Relaxed surfaces of Ba3TiO5 (I4/mcm)

Miller indices refer to the conventional cell with roughly a = 7.4 Å, c = 11.9 Å. A slab's termination, or an adsorbate's site, needn't be the most stable one. Unless it was free, the lattice is the bulk crystal's, which may come from another functional.

A (101) slab (24 Ba, 40 O and 8 Ti atoms), relaxed in r2SCAN:
72
Lattice="7.8795 0 0 -1.0982 12.9517 0 0 0 28.2555" pbc="T T F"
O 0.875 1.364 8.427
O 3.597 10.534 8.445
O 5.304 7.304 8.576
Ba 1.842 9.05 8.729
Ba 6.249 2.358 9.026
O 0.218 11.192 9.192
O 4.74 4.506 9.301
O 2.316 6.37 9.336
Ba 5.677 9.75 9.412
Ti 4.163 6.23 9.461
Ti -0.467 12.879 9.491
Ba 2.403 3.059 9.689
Ba -0.389 6.177 9.766
Ba 2.961 12.331 9.941
O 5.637 12.823 9.9
O 4.401 1.864 10.749
O -0.197 3.376 10.903
O -0.026 8.199 10.934
O 1.466 0.394 11.036
O 4.59 6.583 11.203
O 2.966 9.531 11.257
Ba 0.453 10.638 12.045
Ba 5.033 4.164 12.143
O 2.345 4.152 12.227
O 5.656 10.517 12.226
Ba 2.219 7.156 12.415
Ti 0.561 3.937 12.475
Ba 6.851 0.503 12.616
Ti 3.891 10.304 12.606
O -0.242 5.521 12.775
O 3.096 11.924 12.818
Ba 6.125 7.67 13.002
Ba 2.791 1.136 13.081
O 0.424 2.804 13.885
O -0.156 12.465 13.988
O 3.864 9.248 14.082
O 0.625 9.03 14.174
O 4.645 5.813 14.268
O 5.163 2.522 14.371
Ba 2.796 4.19 15.174
Ba 6.244 10.607 15.254
O 1.393 6.354 15.437
O 4.73 12.756 15.48
Ba 6.616 4.823 15.64
Ti 0.598 7.974 15.649
Ti 5.026 1.389 15.781
Ba 2.269 11.122 15.84
O 3.242 1.174 16.029
O 6.712 7.761 16.029
Ba 0.554 1.162 16.113
Ba 4.036 7.639 16.21
O 1.523 8.747 16.998
O -0.102 11.694 17.053
O 4.121 4.931 17.219
O 4.515 10.079 17.321
O 5.784 1.95 17.352
O 1.187 3.462 17.507
Ba 1.527 5.946 18.315
O 6.731 5.455 18.355
Ba 4.878 12.1 18.489
Ba 3.185 2.267 18.567
Ti 4.956 5.398 18.765
Ba 6.691 8.528 18.843
Ti 0.326 12.048 18.795
O 2.172 11.907 18.919
O 0.848 0.82 18.954
O 4.271 7.086 19.063
Ba 7.217 2.968 19.229
Ba 2.647 9.227 19.526
O -0.815 10.973 19.679
O 4.712 3.962 19.828
O 0.892 7.743 19.811

A (101) slab (12 Ba, 20 O and 4 Ti atoms), relaxed in r2SCAN with the first 15 atoms held:
36
Lattice="7.3098 0 0 -3.6549 6.9806 0 0 0 28.1424" pbc="T T F"
Ba 1.315 2.465 12.134
O 2.638 0.178 12.282
Ti 0 5.687 12.571
Ba 3.655 5.687 12.571
O -1.017 4.215 12.86
Ba 4.97 1.928 13.007
O 1.017 6.094 14.015
O 0 1.24 14.128
O 2.638 3.366 14.241
Ba 2.34 0.551 15.248
O -2.638 5.245 15.396
Ba 0 3.773 15.685
Ti 3.655 3.773 15.685
O 4.672 2.301 15.974
Ba 5.995 0.014 16.121
O -0.129 5.177 8.493
O 5.609 1.09 8.613
Ba 2.055 4.422 8.897
Ba 3.273 0.401 9.423
O 1.06 2.016 9.416
Ba -1.702 3.704 9.536
Ti -0.235 0.727 9.585
O 4.14 6.031 9.576
O 3.679 3.239 11.213
O 6.554 1.002 11.31
O 1.137 5.291 11.27
O 0.91 1.348 17.318
O 2.748 4.201 17.272
O -0.078 6.421 17.717
Ba -2.337 5.645 18.274
Ba 3.765 1.847 18.586
O -0.91 3.371 18.586
Ti 0.113 1.857 18.871
O 6.427 0.334 19.216
Ba 1.31 5.013 19.32
O 1.539 2.377 19.853

A (100) slab (18 Ba, 30 O and 6 Ti atoms), relaxed in r2SCAN with the first 18 atoms held:
54
Lattice="7.3098 0 0 0 11.8945 0 0 0 27.7898" pbc="T T F"
Ba 2.34 0 12.58
Ba 4.97 5.947 12.58
O 4.672 1.871 12.878
O 2.638 4.076 12.878
O 2.638 7.818 12.878
O 4.672 10.024 12.878
O 0 0 13.895
Ba 0 2.974 13.895
Ti 3.655 2.974 13.895
O 0 5.947 13.895
Ba 0 8.921 13.895
Ti 3.655 8.921 13.895
O 2.638 1.871 14.912
O 4.672 4.076 14.912
O 4.672 7.818 14.912
O 2.638 10.024 14.912
Ba 4.97 0 15.21
Ba 2.34 5.947 15.21
Ba 4.946 0 8.303
Ba 2.364 5.947 8.303
O 6.001 2.022 9.322
O 1.309 3.925 9.322
O 1.309 7.969 9.322
O 6.001 9.872 9.322
O 3.734 0 10.228
Ti 0 2.974 10.215
O 3.576 5.947 10.228
Ti 0 8.921 10.215
Ba 3.655 2.974 10.498
Ba 3.655 8.921 10.498
O 0.89 1.867 11.336
O 6.42 4.08 11.336
O 6.42 7.815 11.336
O 0.89 10.027 11.336
Ba 6.168 0 11.573
Ba 1.142 5.947 11.573
Ba 1.142 0 16.217
Ba 6.168 5.947 16.217
O 6.42 1.867 16.454
O 0.89 4.08 16.454
O 0.89 7.815 16.454
O 6.42 10.027 16.454
Ba 3.655 2.974 17.291
Ba 3.655 8.921 17.291
O 3.576 0 17.562
Ti 0 2.974 17.575
O 3.734 5.947 17.562
Ti 0 8.921 17.575
O 1.309 2.022 18.467
O 6.001 3.925 18.467
O 6.001 7.969 18.467
O 1.309 9.872 18.467
Ba 2.364 0 19.487
Ba 4.946 5.947 19.487

A (301) slab (30 Ba, 50 O and 10 Ti atoms), relaxed in r2SCAN with the first 41 atoms held:
90
Lattice="7.3098 0 0 -3.6549 18.2123 0 0 0 29.9329" pbc="T T F"
O 1.017 16.584 12.401
Ba 2.34 0.264 12.485
O 3.655 12.386 12.579
Ba 1.315 6.296 12.674
O -1.017 8.188 12.758
O 4.672 2.037 13.152
O 1.017 10.349 13.2
Ti 0 15.299 13.176
Ba 3.655 15.299 13.176
O 2.638 4.198 13.595
Ba 4.97 6.09 13.678
O 0 0 13.773
Ba -1.315 12.122 13.868
O 1.017 14.015 13.951
O 2.638 7.863 14.346
Ba 0 2.913 14.37
Ti 3.655 2.913 14.37
O -1.017 16.175 14.394
O 4.672 10.024 14.788
Ba 2.34 11.916 14.872
O 0 5.826 14.966
O 2.638 1.629 15.145
Ba 1.315 17.948 15.061
O -2.638 13.689 15.539
O 4.672 3.789 15.587
Ba 0 8.739 15.563
Ti 3.655 8.739 15.563
O 2.638 15.85 15.982
Ba -2.34 17.743 16.065
O 0 11.653 16.16
Ba 2.34 5.562 16.255
O 4.672 7.455 16.338
O 6.293 1.303 16.733
O 2.638 9.616 16.781
Ba 0 14.566 16.757
Ti 3.655 14.566 16.757
O 1.017 3.464 17.175
Ba 5.995 5.357 17.259
Ba 4.97 11.389 17.448
O 0 17.479 17.353
O 2.638 13.281 17.532
Ba 5.171 1.077 8.253
O -2.221 15.11 8.809
O 2.446 17.043 8.85
Ba 2.366 6.94 9.418
Ti 3.682 15.902 9.622
O 6.051 2.892 9.678
Ba -0.043 16.25 9.839
O 3.776 0.605 10.054
O 1.388 4.755 10.06
Ba -2.368 12.904 10.365
O 2.763 14.492 10.387
Ti 0.062 3.649 10.74
O 1.342 8.738 10.856
Ba 3.733 3.593 11.038
O -2.829 16.779 11
O -1.003 10.774 11.216
O 3.62 6.631 11.301
Ba 1.393 12.636 11.526
Ba 6.201 0.466 11.556
O 0.941 2.317 11.593
O -0.849 14.339 11.832
Ti 0.038 9.448 11.946
O -0.84 4.509 12.035
Ba 3.757 9.283 12.255
Ba 3.529 2.207 17.786
O 0.867 7.132 17.757
O -2.591 15.483 17.865
Ti -0.018 2.197 17.992
O -0.873 9.29 18.172
O 3.707 4.906 18.521
Ba 1.163 11.187 18.462
O 1.164 0.98 18.602
Ba 2.255 17.225 18.709
O -0.855 12.926 18.831
Ba 3.602 8.141 18.958
O 6 2.901 19.107
Ti -0.038 7.972 19.092
O 0.783 15.169 19.374
O -1.359 6.834 19.724
O 3.57 10.556 19.72
Ba -1.431 16.908 19.902
O 1.207 8.7 20.22
Ti -0.041 13.789 20.222
Ba 3.587 14.07 20.305
Ba 4.909 4.678 20.475
O 3.615 16.459 20.503
O 1.258 12.617 20.908
O -1.327 14.495 21.214
Ba 2.298 10.526 21.649
